Relaxed structures from a DFT study of Be on Ta's site in Ta2O5 (C2/c)

They can include metastable forms and reference structures, such as a clean host or a free molecule. Learned potentials proposed many of the starting structures, and made any amorphous part.

A periodic cell (BeO50Ta19, charge +1), relaxed in r2SCAN:
70
Lattice="6.4114 -7.3006 0.0282 -7.7548 -2.4335 5.341 -5.068 -7.3006 -5.3974" pbc="T T T"
Ta -0.6 -13.479 -4.126
Ta -3.562 -10.931 -4.017
O -5.342 -6.884 -3.984
Be -3.755 -6.973 -3.735
O -1.793 -10.087 -3.391
O -1.81 -14.917 -3.34
O -4.313 -9.463 -2.852
O -0.733 -12.42 -2.567
O -7.176 -9.981 -2.554
O -0.816 -7.566 -2.558
O -3.348 -6.977 -2.103
O -3.259 -11.772 -2.011
O 3.1 -9.467 -2.02
Ta -1.369 -10.915 -1.504
Ta -7.862 -8.445 -1.465
Ta -1.553 -6.106 -1.487
O 0.421 -10.239 -1.42
O 0.256 -5.384 -1.38
O -6.09 -12.652 -1.308
Ta -4.313 -8.527 -1.265
O -6.092 -7.791 -1.333
Ta -4.272 -13.16 -1.199
Ta 2.042 -6.013 -1.191
Ta 2.17 -10.761 -0.885
O -2.482 -14.194 -0.683
O -8.888 -11.827 -0.733
O -2.45 -9.384 -0.715
O -2.521 -4.5 -0.694
O 3.95 -6.968 -0.629
O -4.978 -5.137 -0.211
O 1.387 -2.741 -0.208
O -4.986 -10.015 -0.145
O 1.416 -7.528 -0.074
O -4.823 -14.944 -0.046
O -7.814 -14.363 0.11
O -1.429 -11.827 0.118
O -7.909 -9.415 0.117
O -1.509 -7.007 0.106
O -1.504 -2.206 0.126
O -3.973 -12.482 0.676
O -10.446 -10.203 0.664
O -3.975 -7.637 0.669
O 2.443 -5.188 0.676
O -4.025 -2.723 0.752
Ta -8.589 -10.904 1.174
Ta -2.155 -8.542 1.241
Ta -8.469 -6.007 1.196
O -6.798 -11.662 1.296
O -0.356 -9.197 1.35
O -11.194 -7.666 1.25
O -6.738 -6.782 1.309
Ta -1.996 -3.696 1.321
Ta -4.966 -6.065 1.42
O -0.28 -4.407 1.415
Ta -5.064 -10.931 1.461
Ta 1.349 -8.354 1.579
O -9.554 -7.525 1.95
O -3.158 -10.066 2.022
O -3.113 -5.191 1.979
O -5.618 -4.573 2.525
O -5.669 -9.479 2.591
O 0.675 -6.984 2.685
O -2.125 -7.542 2.8
O -8.497 -5.08 2.786
O -4.64 -6.948 3.35
O -4.648 -2.053 3.371
Ta -2.781 -10.913 3.936
O -1.032 -10.197 4.045
Ta -2.806 -6.086 3.95
Ta -5.661 -3.586 4.122

A periodic cell (BeO50Ta19, charge +3), relaxed in r2SCAN:
70
Lattice="6.4114 -7.3006 0.0282 -7.7548 -2.4335 5.341 -5.068 -7.3006 -5.3974" pbc="T T T"
Ta -0.596 -13.478 -4.164
Ta -3.583 -10.888 -4.05
O -5.381 -6.933 -3.977
Be -3.984 -7.668 -3.592
O -1.807 -10.049 -3.412
O -1.831 -14.894 -3.334
O -4.29 -9.213 -2.962
O -0.777 -12.398 -2.582
O -0.877 -7.51 -2.616
O -7.208 -9.958 -2.532
O -3.312 -11.651 -2.047
O 3.064 -9.469 -2.033
O -3.378 -7.01 -2.038
Ta -1.33 -10.846 -1.598
Ta -7.859 -8.398 -1.496
O 0.427 -10.183 -1.444
Ta -1.637 -6.174 -1.409
O 0.185 -5.39 -1.404
Ta -4.255 -13.053 -1.256
O -6.106 -12.671 -1.306
O -6.101 -7.782 -1.289
Ta 1.96 -5.975 -1.204
Ta -4.331 -8.566 -1.148
O -8.915 -11.8 -0.756
Ta 2.152 -10.765 -0.849
O -2.523 -14.134 -0.708
O -2.462 -9.373 -0.7
O -2.542 -4.51 -0.716
O 3.927 -6.971 -0.621
O -5.022 -10.078 -0.17
O -5.005 -5.132 -0.212
O 1.356 -2.691 -0.238
O 1.391 -7.501 -0.087
O -4.914 -14.803 0.104
O -7.833 -14.349 0.114
O -1.393 -11.722 0.104
O -7.99 -9.354 0.113
O -1.531 -2.214 0.131
O -1.498 -7.017 0.173
O 2.388 -5.133 0.643
O -3.983 -12.454 0.654
O -10.522 -10.232 0.664
O -3.992 -7.655 0.675
O -4.038 -2.705 0.776
Ta -8.569 -10.872 1.12
Ta -8.432 -5.85 1.081
O -10.911 -8.003 1.162
O -6.825 -11.673 1.295
Ta -2.147 -8.589 1.28
O -6.777 -6.771 1.28
Ta -2.028 -3.676 1.343
O -0.354 -9.205 1.375
Ta -4.997 -6.081 1.417
Ta -5.105 -10.921 1.513
O -0.292 -4.345 1.458
Ta 1.333 -8.312 1.57
O -9.771 -7.469 1.796
O -3.188 -10.085 2.024
O -3.136 -5.189 1.975
O -5.659 -4.556 2.466
O -5.707 -9.451 2.566
O 0.67 -6.931 2.672
O -2.161 -7.557 2.816
O -8.582 -5.134 2.77
O -4.682 -6.929 3.338
O -4.694 -2.006 3.395
Ta -2.818 -10.923 3.946
Ta -2.829 -6.084 3.936
O -1.069 -10.21 4.004
Ta -5.684 -3.575 4.038

A periodic cell (BeO120Ta47, charge +3), relaxed in r2SCAN:
168
Lattice="-12.8228 0 -0.0563 -3.7247 7.3006 -10.7666 -3.7247 -7.3006 -10.7666" pbc="T T T"
O -7.704 0.313 -20.093
Be -19.143 -0.411 -19.766
O -10.56 -0.348 -19.531
O -13.092 0.307 -19.04
O -16.043 -0.227 -18.807
O -12.084 -2.07 -18.176
O -18.548 0.262 -18.214
Ta -10.255 -1.161 -17.589
Ta -16.79 1.122 -17.612
O -14.988 1.911 -17.637
Ta -13.189 1.308 -17.498
O -8.464 -0.513 -17.424
Ta -6.719 -1.254 -17.261
O -17.733 2.767 -16.954
O -11.272 0.376 -16.878
O -17.656 -2.104 -16.845
O -13.797 -0.223 -16.398
O -7.344 2.155 -16.355
O -7.35 -2.796 -16.286
O -10.206 2.763 -16.054
O -10.249 -2.149 -16.015
O -16.653 0.268 -16.033
O -12.752 -2.74 -15.495
O -6.335 -0.356 -15.451
O -12.748 2.11 -15.547
Ta -10.887 1.283 -15.005
Ta -10.902 -3.63 -14.916
Ta -17.312 -1.281 -14.89
O -9.124 0.533 -14.85
Ta -17.199 3.602 -14.904
O -9.137 -4.367 -14.774
O -15.52 -1.936 -14.835
Ta -13.77 -1.172 -14.835
O -15.477 2.886 -14.838
Ta -13.706 3.671 -14.757
Ta -7.353 -3.727 -14.66
Ta -7.361 1.233 -14.724
O -11.904 -0.302 -14.215
O -5.481 2.103 -14.183
O -11.909 4.534 -14.183
O -5.481 -2.802 -14.115
O -14.413 0.306 -13.678
O -14.44 5.141 -13.656
O -14.424 -4.616 -13.569
O -7.98 -2.154 -13.626
O -7.988 2.73 -13.628
O -17.293 -5.144 -13.361
O -17.302 -0.267 -13.359
O -10.912 2.177 -13.377
O -17.281 4.597 -13.375
O -10.908 -2.642 -13.339
O -13.392 -1.995 -12.873
O -6.976 0.369 -12.813
O -13.398 2.797 -12.81
O -7.003 5.254 -12.777
O -6.972 -4.512 -12.745
Ta -11.461 -1.012 -12.374
Ta -11.551 -6.083 -12.265
Ta -5.115 -3.67 -12.156
O -9.713 -0.402 -12.179
Ta -5.151 1.264 -12.206
O -16.201 1.971 -12.184
Ta -11.555 3.66 -12.228
Ta -5.154 6.103 -12.195
O -9.801 -5.336 -12.084
Ta -14.296 -3.458 -12.144
O -16.147 -2.992 -12.108
Ta -14.428 1.258 -12.099
O -9.783 4.376 -12.142
Ta -14.446 6.111 -12.082
Ta -7.941 -1.204 -12.049
Ta -8.008 3.685 -12.03
Ta -8.021 -6.006 -11.893
O -12.594 -4.458 -11.495
O -6.141 -2.091 -11.464
O -12.571 0.392 -11.519
O -6.165 2.795 -11.467
O -12.578 5.219 -11.501
O -15.086 -0.248 -10.976
O -15.099 4.583 -10.965
O -8.679 -2.667 -10.949
O -8.676 2.178 -10.932
O -8.688 7.031 -10.932
O -11.68 -6.996 -10.656
O -14.992 -5.112 -10.704
O -11.495 -1.986 -10.71
O -5.07 -4.654 -10.597
O -5.141 0.297 -10.632
O -11.566 2.714 -10.647
O -5.147 5.134 -10.631
O -14.063 -2.734 -10.184
O -7.663 -5.174 -10.095
O -7.646 -0.329 -10.106
O -14.094 2.105 -10.125
O -7.666 4.536 -10.101
O -14.199 6.779 -10.071
Ta -12.112 -3.421 -9.722
O -14.572 -5.606 -9.616
Ta -12.237 6.044 -9.583
Ta -5.618 -6.219 -9.5
O -10.458 -4.333 -9.499
Ta -5.814 -1.186 -9.515
Ta -12.232 1.207 -9.546
Ta -5.824 3.654 -9.493
Ta -8.663 -3.639 -9.376
O -4.05 -1.942 -9.45
Ta -15.128 -1.188 -9.39
O -10.46 0.508 -9.447
Ta -8.68 1.216 -9.359
O -4.039 2.969 -9.37
Ta -15.076 3.63 -9.376
O -10.457 5.377 -9.448
Ta -8.674 6.08 -9.336
O -13.443 -5.057 -8.981
O -6.838 -2.76 -8.797
O -13.257 -0.356 -8.804
O -6.844 2.1 -8.769
O -13.25 4.509 -8.79
O -9.359 -2.134 -8.265
O -2.899 5.346 -8.296
O -2.939 0.279 -8.209
O -9.355 2.707 -8.235
O -5.766 -5.15 -7.955
O -12.271 -2.718 -8.021
O -12.266 2.156 -7.968
O -5.818 -0.255 -7.933
O -5.842 4.615 -7.928
O -14.797 -2.176 -7.508
O -8.342 -4.491 -7.438
O -8.332 0.36 -7.411
O -14.787 2.824 -7.428
Ta -6.473 -3.661 -6.923
Ta -12.892 -1.198 -6.888
Ta -12.907 3.672 -6.852
O -4.667 -2.961 -6.821
O -11.139 -0.523 -6.757
Ta -6.504 1.257 -6.826
O -11.142 4.392 -6.764
Ta -9.325 -1.201 -6.684
O -4.72 1.941 -6.719
Ta -9.367 3.679 -6.671
Ta -2.948 1.247 -6.622
Ta -2.919 -3.451 -6.304
O -7.5 -2.077 -6.105
O -13.925 0.32 -6.127
O -7.526 2.796 -6.069
O -10.022 -2.7 -5.577
O -3.612 -0.268 -5.518
O -10.042 2.194 -5.531
O -12.97 -2.225 -5.336
O -6.5 0.289 -5.252
O -12.911 2.689 -5.287
O -9.011 -0.328 -4.719
O -2.598 2.067 -4.683
O -2.653 -2.732 -4.627
Ta -7.163 -1.231 -4.18
Ta -13.559 1.198 -4.172
O -11.795 0.477 -4.081
O -5.392 -1.913 -4.034
Ta -10.03 1.203 -3.983
Ta -3.691 -1.042 -3.837
O -1.783 -0.335 -3.362
O -8.2 2.115 -3.375
O -4.328 0.397 -2.816
O -7.183 -0.259 -2.575
O -9.71 0.363 -2.008
O -12.484 -0.476 -1.41
O -2.428 0.349 -0.654

A periodic cell (BeO50Ta19, charge +3), relaxed in r2SCAN:
70
Lattice="6.4114 -7.3006 0.0282 -7.7548 -2.4335 5.341 -5.068 -7.3006 -5.3974" pbc="T T T"
Ta -1.041 -13.283 -4.17
O 1.072 -13.893 -3.986
Ta -3.633 -10.769 -4.01
Be -2.602 -6.635 -3.602
O -4.413 -5.741 -3.616
O -1.787 -14.933 -3.411
O -1.768 -10.079 -3.41
O 1.621 -11.888 -3.168
O -4.311 -9.36 -2.909
O -7.153 -9.987 -2.589
O -0.791 -7.529 -2.634
O -0.868 -12.444 -2.549
O -3.295 -11.711 -2.076
O 3.123 -9.453 -2.061
O -3.172 -6.982 -2.088
Ta -7.833 -8.504 -1.498
O -6.056 -7.736 -1.452
Ta -1.385 -10.881 -1.417
O 0.407 -10.243 -1.387
Ta 2.123 -6.09 -1.35
Ta -1.375 -6.04 -1.391
O 0.374 -5.326 -1.371
Ta -4.165 -13.155 -1.32
O -6.028 -12.778 -1.295
Ta -4.296 -8.441 -1.271
Ta 2.182 -10.802 -1.014
O -8.84 -11.836 -0.753
O -2.611 -14.318 -0.695
O -2.432 -9.364 -0.737
O 3.94 -6.963 -0.702
O -2.449 -4.505 -0.715
O -4.933 -5.173 -0.265
O -4.915 -10.026 -0.235
O 1.42 -2.674 -0.241
O 1.447 -7.53 -0.136
O -7.847 -14.376 0.075
O -1.528 -11.933 0.08
O -7.763 -9.464 0.06
O -1.466 -2.164 0.111
O -1.411 -7.021 0.154
O -4.025 -12.632 0.637
O -10.253 -10.074 0.578
O -3.949 -7.631 0.627
O 2.4 -5.162 0.675
O -3.988 -2.756 0.659
Ta -8.464 -11.002 1.151
Ta -2.134 -8.535 1.228
Ta -8.549 -6.169 1.237
O -6.705 -11.733 1.273
O -0.349 -9.254 1.298
O -6.744 -6.786 1.259
Ta -2.015 -3.686 1.27
Ta -4.958 -10.97 1.358
Ta -4.989 -6.045 1.398
O -0.279 -4.375 1.372
Ta 1.348 -8.421 1.479
O -3.146 -10.102 1.961
O -9.549 -7.698 1.961
O -3.086 -5.202 1.966
O -5.685 -9.499 2.445
O -5.593 -4.555 2.494
O 0.721 -7.022 2.616
O -2.107 -7.591 2.804
O -8.532 -5.139 2.758
O -4.616 -6.969 3.298
O -4.597 -2.055 3.303
Ta -2.746 -10.926 3.902
Ta -2.762 -6.085 3.893
O -0.999 -10.188 4.035
Ta -5.614 -3.561 4.092

A periodic cell (BeO50Ta19, atomic moments summing to 0.9 μB), relaxed in r2SCAN:
70
Lattice="6.4114 -7.3006 0.0282 -7.7548 -2.4335 5.341 -5.068 -7.3006 -5.3974" pbc="T T T"
Ta -0.611 -13.491 -4.172
Ta -3.588 -10.935 -4.094
O -5.374 -6.95 -4.053
Be -3.77 -6.898 -3.775
O -1.801 -10.082 -3.458
O -1.797 -14.932 -3.4
O 2.122 -11.79 -3.004
O -4.305 -9.475 -2.903
O -0.732 -12.412 -2.632
O -7.181 -9.992 -2.632
O -0.775 -7.609 -2.585
O -3.325 -6.994 -2.155
O -3.275 -11.784 -2.115
O 3.168 -9.394 -2.045
Ta -1.472 -6.089 -1.573
Ta -1.344 -10.908 -1.537
Ta -7.841 -8.495 -1.538
O 0.42 -10.207 -1.415
O -6.088 -7.8 -1.392
Ta -4.165 -13.194 -1.323
O -6.026 -12.767 -1.306
Ta -4.287 -8.513 -1.331
Ta 2.101 -6.026 -1.256
O 0.325 -5.389 -1.347
Ta 2.186 -10.887 -1.189
O -8.865 -11.829 -0.777
O -2.451 -9.397 -0.778
O -2.589 -14.3 -0.698
O 3.964 -6.951 -0.686
O -2.457 -4.514 -0.74
O 1.393 -2.716 -0.269
O -4.971 -10.023 -0.212
O -4.95 -5.134 -0.242
O 1.451 -7.544 -0.136
O -1.45 -11.898 -0.006
O -7.823 -14.378 0.053
O -7.884 -9.431 0.058
O -1.489 -7.021 0.059
O -1.443 -2.175 0.058
O -3.973 -12.534 0.619
O -10.438 -10.114 0.595
O -3.968 -7.638 0.608
O 2.443 -5.185 0.629
O -3.967 -2.769 0.573
Ta -8.589 -10.915 1.129
O -6.787 -11.63 1.246
Ta -2.122 -8.506 1.168
O -6.714 -6.767 1.247
Ta -8.504 -6.085 1.203
Ta -2.049 -3.682 1.197
O -5.131 -14.896 1.309
O -0.338 -9.227 1.269
O -0.308 -4.381 1.334
Ta -5.021 -10.938 1.386
Ta 1.409 -8.484 1.436
Ta -4.956 -6.063 1.372
O -3.148 -10.048 1.938
O -3.091 -5.194 1.942
O -9.33 -7.552 2.034
O -5.654 -9.475 2.517
O -5.604 -4.574 2.482
O 0.735 -7.079 2.637
O -8.452 -5.029 2.714
O -2.113 -7.554 2.754
O -4.611 -6.95 3.301
O -4.614 -2.092 3.294
Ta -2.758 -10.895 3.868
Ta -2.77 -6.083 3.904
O -0.999 -10.146 3.974
Ta -5.657 -3.576 4.069

A periodic cell (BeO50Ta19, atomic moments summing to 0.9 μB), relaxed in r2SCAN:
70
Lattice="6.4114 -7.3006 0.0282 -7.7548 -2.4335 5.341 -5.068 -7.3006 -5.3974" pbc="T T T"
Ta -0.871 -13.324 -4.148
O -5.397 -6.834 -4.105
Ta -3.63 -10.85 -4.028
O -1.761 -14.911 -3.388
O -1.77 -10.088 -3.392
Be -3.399 -5.772 -3.243
O -4.275 -9.39 -2.904
O 2.125 -11.853 -2.772
O -0.771 -12.407 -2.556
O -7.154 -9.996 -2.577
O -0.76 -7.559 -2.55
O -3.285 -11.751 -2.094
O 3.137 -9.351 -2.018
O -3.283 -6.869 -1.994
Ta -7.824 -8.524 -1.489
Ta -1.373 -10.871 -1.44
O -6.068 -7.755 -1.4
Ta -1.402 -6.074 -1.427
O 0.358 -5.332 -1.357
Ta -4.15 -13.207 -1.349
O -6.002 -12.788 -1.311
O 0.364 -10.174 -1.303
Ta -4.275 -8.418 -1.31
Ta 2.123 -6.073 -1.303
Ta 2.151 -10.908 -1.248
O -8.798 -11.865 -0.789
O -2.44 -9.355 -0.751
O -2.6 -14.329 -0.68
O 3.941 -6.945 -0.701
O -2.428 -4.496 -0.68
O 1.419 -2.74 -0.254
O -4.924 -9.997 -0.212
O -4.955 -5.107 -0.151
O 1.453 -7.531 -0.125
O -7.804 -14.363 0.097
O -1.541 -11.935 0.063
O -7.794 -9.427 0.099
O -1.423 -7.022 0.146
O -1.425 -2.148 0.115
O -10.245 -10.234 0.504
O -4.032 -12.612 0.633
O -3.945 -7.641 0.646
O -12.034 -8.665 0.747
O 2.472 -5.18 0.693
O -3.921 -2.746 0.7
O -6.751 -11.662 1.241
Ta -8.576 -10.92 1.185
Ta -2.131 -8.541 1.234
Ta -8.566 -6.156 1.235
Ta -2.095 -3.676 1.234
O -0.334 -9.245 1.304
O -6.766 -6.796 1.28
Ta -5.007 -10.974 1.354
Ta 1.425 -8.536 1.427
Ta -4.989 -6.068 1.413
O -0.306 -4.349 1.361
O -3.135 -10.088 1.945
O -9.598 -7.632 2.005
O -3.068 -5.226 1.973
O -5.664 -9.467 2.476
O -5.581 -4.6 2.514
O 0.779 -7.066 2.612
O -2.095 -7.604 2.806
O -8.54 -5.125 2.752
O -4.596 -6.976 3.337
O -4.6 -2.073 3.318
Ta -2.79 -10.922 3.909
Ta -2.749 -6.08 3.921
O -1.008 -10.225 3.961
Ta -5.633 -3.57 4.108

A periodic cell (BeO50Ta19, charge +2, atomic moments summing to 0.9 μB), relaxed in r2SCAN:
70
Lattice="6.4114 -7.3006 0.0282 -7.7548 -2.4335 5.341 -5.068 -7.3006 -5.3974" pbc="T T T"
Ta -0.976 -13.301 -4.152
O 1.077 -13.884 -4.033
Ta -3.625 -10.804 -4.008
O 2.055 -12.954 -3.807
Be -2.771 -6.558 -3.621
O -1.778 -14.933 -3.418
O -1.774 -10.073 -3.399
O 1.706 -11.868 -3.101
O -4.306 -9.382 -2.898
O -7.166 -9.989 -2.603
O -0.718 -7.559 -2.586
O -0.87 -12.437 -2.546
O -3.3 -11.723 -2.071
O 3.123 -9.455 -2.054
O -3.169 -6.985 -2.065
Ta -7.821 -8.506 -1.497
Ta -1.388 -10.879 -1.411
O 0.403 -10.246 -1.371
O -6.062 -7.748 -1.425
Ta -1.387 -6.079 -1.409
O 0.37 -5.337 -1.366
Ta -4.166 -13.177 -1.331
O -6.025 -12.782 -1.303
Ta -4.28 -8.421 -1.295
Ta 2.123 -6.083 -1.324
Ta 2.183 -10.859 -1.08
O -8.849 -11.818 -0.756
O -2.608 -14.324 -0.695
O -2.432 -9.366 -0.726
O 3.95 -6.958 -0.696
O -2.445 -4.521 -0.721
O -4.91 -10.016 -0.221
O -4.945 -5.176 -0.24
O 1.427 -2.679 -0.224
O 1.448 -7.537 -0.131
O -7.883 -14.332 0.082
O -1.53 -11.939 0.079
O -7.781 -9.453 0.067
O -1.461 -2.164 0.109
O -1.412 -7.019 0.164
O -4.024 -12.629 0.628
O -10.269 -10.06 0.608
O -3.95 -7.632 0.639
O -3.989 -2.78 0.611
O 2.422 -5.173 0.682
Ta -8.485 -10.968 1.178
Ta -2.141 -8.53 1.239
Ta -8.563 -6.174 1.239
Ta -2.032 -3.688 1.246
O -6.719 -11.697 1.255
O -0.349 -9.246 1.3
O -6.753 -6.789 1.275
Ta -4.968 -10.969 1.354
Ta -4.995 -6.052 1.408
O -0.287 -4.368 1.366
Ta 1.369 -8.46 1.464
O -3.134 -10.102 1.966
O -9.545 -7.711 1.963
O -3.097 -5.197 1.962
O -5.653 -9.495 2.47
O -5.602 -4.56 2.51
O 0.741 -7.045 2.61
O -2.12 -7.587 2.813
O -8.538 -5.143 2.76
O -4.621 -6.96 3.312
O -4.599 -2.068 3.298
Ta -2.756 -10.922 3.901
Ta -2.773 -6.07 3.907
O -1.001 -10.196 4.026
Ta -5.612 -3.558 4.106

A periodic cell (BeO50Ta19, charge +2, atomic moments summing to 0.9 μB), relaxed in r2SCAN:
70
Lattice="6.4114 -7.3006 0.0282 -7.7548 -2.4335 5.341 -5.068 -7.3006 -5.3974" pbc="T T T"
Ta -0.707 -13.417 -4.164
Ta -3.654 -10.912 -4.066
O -5.434 -6.739 -3.893
O -1.799 -14.933 -3.355
O -1.788 -10.021 -3.43
Be -4.358 -6.115 -2.999
O -4.309 -9.432 -2.895
O 2.098 -11.899 -2.782
O -0.841 -12.371 -2.589
O -7.184 -10.009 -2.562
O -0.825 -7.626 -2.559
O -3.325 -11.727 -2.113
O 3.157 -9.378 -1.996
O -3.406 -6.906 -1.969
Ta -1.343 -10.817 -1.566
Ta -7.842 -8.491 -1.518
Ta -4.208 -13.171 -1.365
Ta -1.517 -6.165 -1.417
O 0.256 -5.393 -1.445
O -6.073 -12.753 -1.32
Ta 2.164 -10.932 -1.257
O 0.373 -10.148 -1.347
Ta -4.302 -8.57 -1.288
O -6.089 -7.813 -1.33
Ta 2.041 -6.023 -1.263
O -2.571 -14.256 -0.723
O -8.914 -11.754 -0.708
O -2.457 -9.35 -0.734
O 3.958 -6.952 -0.665
O -2.444 -4.531 -0.719
O -4.959 -10.075 -0.187
O -4.963 -5.131 -0.184
O 1.438 -2.539 -0.158
O 1.428 -7.53 -0.137
O -7.896 -14.301 0.092
O -1.471 -11.815 0.06
O -7.897 -9.456 0.106
O -1.431 -2.16 0.14
O -1.437 -7.027 0.168
O -4.007 -12.607 0.621
O 2.379 -5.15 0.614
O -10.296 -9.717 0.702
O -3.957 -7.687 0.668
O -3.941 -2.75 0.689
O -10.447 -8.396 0.921
Ta -8.465 -5.951 1.082
Ta -8.369 -10.999 1.193
O -6.768 -6.807 1.227
Ta -2.132 -3.665 1.244
O -6.686 -11.748 1.342
O -0.329 -9.237 1.336
Ta -2.104 -8.564 1.264
Ta -4.969 -6.161 1.342
O -0.344 -4.351 1.305
Ta -4.922 -10.946 1.441
Ta 1.44 -8.497 1.426
O -9.48 -7.807 1.777
O -3.114 -10.115 1.955
O -3.16 -5.201 1.981
O -5.717 -4.594 2.39
O -5.644 -9.482 2.509
O 0.738 -7.067 2.628
O -8.568 -5.17 2.741
O -2.162 -7.574 2.817
O -4.674 -6.924 3.325
O -4.639 -2.085 3.353
Ta -2.816 -6.063 3.91
Ta -5.669 -3.642 3.905
Ta -2.783 -10.933 3.953
O -1.018 -10.194 3.967

A periodic cell (BeO50Ta19, charge +3), relaxed in HSE06:
70
Lattice="6.4114 -7.3006 0.0282 -7.7548 -2.4335 5.341 -5.068 -7.3006 -5.3974" pbc="T T T"
Ta -0.631 -13.444 -4.167
Ta -3.559 -10.848 -4.052
O -5.436 -6.892 -3.936
Be -4.073 -7.558 -3.486
O -1.8 -10.003 -3.412
O -1.826 -14.881 -3.318
O -4.272 -9.14 -2.981
O -0.825 -12.366 -2.605
O -7.199 -9.941 -2.56
O -0.87 -7.547 -2.621
O -3.329 -11.612 -2.065
O 3.111 -9.473 -2.026
O -3.399 -7.005 -1.988
Ta -1.313 -10.858 -1.552
Ta -7.867 -8.415 -1.486
Ta -1.613 -6.173 -1.458
O 0.454 -10.237 -1.429
O 0.208 -5.416 -1.408
Ta -4.205 -13.026 -1.265
O -6.075 -12.73 -1.281
O -6.102 -7.844 -1.258
Ta 1.982 -5.979 -1.217
Ta -4.318 -8.591 -1.142
Ta 2.199 -10.771 -0.862
O -2.56 -14.154 -0.706
O -8.924 -11.781 -0.725
O -2.452 -9.385 -0.687
O -2.513 -4.509 -0.672
O 3.946 -6.958 -0.623
O -4.977 -10.114 -0.167
O -4.963 -5.138 -0.212
O 1.409 -2.602 -0.201
O 1.425 -7.475 -0.067
O -7.855 -14.333 0.091
O -1.447 -11.796 0.062
O -7.995 -9.412 0.092
O -1.505 -7.028 0.139
O -1.502 -2.203 0.118
O -10.611 -8.581 0.263
O 2.377 -5.088 0.621
O -3.995 -12.518 0.655
O -10.621 -9.977 0.686
O -3.986 -7.668 0.667
O -4.015 -2.687 0.747
Ta -8.44 -10.933 1.148
Ta -8.447 -5.918 1.148
O -6.752 -11.673 1.331
Ta -2.1 -8.559 1.257
O -10.841 -7.777 1.294
O -6.749 -6.757 1.275
Ta -2.007 -3.665 1.332
O -0.331 -9.185 1.369
Ta -4.964 -6.108 1.38
Ta -4.992 -10.914 1.527
O -0.267 -4.293 1.457
Ta 1.362 -8.293 1.576
O -3.162 -10.071 2.018
O -9.614 -7.491 1.963
O -3.129 -5.17 1.992
O -5.675 -4.555 2.405
O -5.671 -9.467 2.569
O 0.694 -6.944 2.702
O -2.165 -7.545 2.798
O -8.524 -5.065 2.751
O -4.68 -6.917 3.322
O -4.654 -2.056 3.337
Ta -2.804 -6.084 3.919
Ta -5.654 -3.628 3.942
Ta -2.77 -10.897 3.961
O -1.024 -10.211 3.996

A periodic cell (BeO50Ta19, charge +2, net moment 1 μB), relaxed in HSE06:
70
Lattice="6.4114 -7.3006 0.0282 -7.7548 -2.4335 5.341 -5.068 -7.3006 -5.3974" pbc="T T T"
Ta -0.568 -13.507 -4.16
Ta -3.548 -10.889 -4.055
O -5.367 -6.973 -3.978
Be -3.915 -7.633 -3.607
O -1.779 -10.072 -3.4
O -1.807 -14.905 -3.333
O -4.241 -9.205 -2.974
O -0.758 -12.419 -2.597
O -7.184 -9.958 -2.559
O -0.848 -7.53 -2.616
O -3.3 -11.691 -2.044
O 3.091 -9.484 -2.04
O -3.349 -7.026 -2.05
Ta -1.311 -10.889 -1.588
Ta -7.846 -8.414 -1.491
O 0.455 -10.252 -1.441
Ta -1.607 -6.172 -1.448
O 0.222 -5.424 -1.408
O -6.062 -12.722 -1.286
O -6.081 -7.824 -1.298
Ta -4.21 -13.095 -1.228
Ta -4.305 -8.575 -1.166
Ta 1.994 -5.993 -1.192
Ta 2.189 -10.773 -0.853
O -8.873 -11.837 -0.75
O -2.486 -14.157 -0.707
O -2.439 -9.401 -0.703
O -2.524 -4.522 -0.702
O 3.959 -6.989 -0.612
O -4.98 -10.067 -0.159
O -4.965 -5.126 -0.181
O 1.38 -2.743 -0.25
O 1.427 -7.502 -0.06
O -7.824 -14.386 0.094
O -1.395 -11.782 0.079
O -7.943 -9.389 0.09
O -1.492 -7.028 0.122
O -1.521 -2.236 0.099
O -4.91 -14.772 0.253
O -10.465 -10.254 0.643
O 2.404 -5.141 0.643
O -3.943 -12.444 0.656
O -3.966 -7.647 0.651
O -4.017 -2.703 0.765
Ta -8.578 -10.866 1.123
Ta -8.422 -5.891 1.119
O -6.8 -11.646 1.293
Ta -2.138 -8.58 1.259
O -6.741 -6.756 1.295
Ta -1.995 -3.682 1.341
O -0.343 -9.184 1.364
O -11.058 -7.619 1.44
Ta -4.967 -6.067 1.441
Ta -5.082 -10.931 1.505
O -0.264 -4.327 1.462
Ta 1.352 -8.328 1.584
O -9.703 -7.459 1.852
O -3.157 -10.069 2.036
O -3.092 -5.192 1.985
O -5.604 -4.571 2.508
O -5.66 -9.475 2.59
O 0.704 -6.966 2.701
O -2.142 -7.55 2.783
O -8.523 -5.09 2.754
O -4.649 -6.956 3.334
O -4.657 -2.037 3.375
Ta -2.778 -10.924 3.937
Ta -2.787 -6.1 3.945
O -1.028 -10.234 4.026
Ta -5.649 -3.588 4.092
